Crystal record: KZn2I5 (C2)

KZn2I5 was modelled from CsBe2I5 (C2; itself a constructed crystal) by replacing Be by Zn, then replacing Cs by K.

Method
Our DFT code relaxed the cell in HSE06, with our DFT code's soft PAW datasets, plane waves to 420 eV, Gaussian smearing of 0.02 eV. That geometry also served for the hybrid HISS+SOC (our DFT code). A copy was also relaxed with r2SCAN (our DFT code).

Computing times, on virtual CPUs of a shared AMD EPYC server
Method | k-points | One run
HSE06 (our DFT code) | 5×5×3 | 75 s on 4 CPUs
r2SCAN (our DFT code) | 5×5×3 | 79 s on 1 CPU
SCAN (VASP) | 5×5×3 | not given
HISS+SOC (our DFT code) | 3×3×2 | 4.4 min on 4 CPUs
One run is the wall time to compute the 8-atom cell from scratch, at fixed geometry with those k-points, plus any analysis of its bands, orbitals and charges, which differs between methods. Semilocal runs correct the energies, forces and stresses of HISS+SOC (our DFT code) for a coarse k-mesh, and a single run's time leaves them out.

A machine-learned potential finds that this structure, once disturbed, distorts and gains at least 11 meV per atom. The formation energy's elemental references include the I2 molecule. HISS is a doubly range-separated hybrid on PBE, with exact exchange only at middle range.

Structure
The crystal is monoclinic (C2). Its primitive cell in POSCAR format:
KZn2I5
1.0
6.7144 -3.0162 0.3837
6.7144 3.0162 0.3837
-1.0086 0 8.5608
Zn I K
2 5 1
Direct
0.478 0.8288 0.5893
0.1712 0.522 0.4107
0.0631 0.9369 0.5
0.6288 0.6215 0.8535
0.3785 0.3712 0.1465
0.7495 0.6323 0.344
0.3677 0.2505 0.656
0.0154 0.9846 0

Properties
Band gap (eV): HSE06 gives 3.98, r2SCAN gives 3.50, HISS+SOC gives 4.09
Formation energy (eV/atom): HSE06 gives −1.026, r2SCAN gives −1.080
Volume per atom (Å³): HSE06 gives 43.63, r2SCAN gives 41.63
Harmonic-mean electron mass (m_e): HSE06 gives 0.363, r2SCAN gives 0.385, HISS+SOC gives 0.358

In HSE06 the gap is direct. TASK in the program GPAW has no result, as it didn't converge within the allowed steps.

Stability
At 0 K, PBEsol in our DFT code finds it unstable, with imaginary vibration at the zone centre (down to 27i cm⁻¹).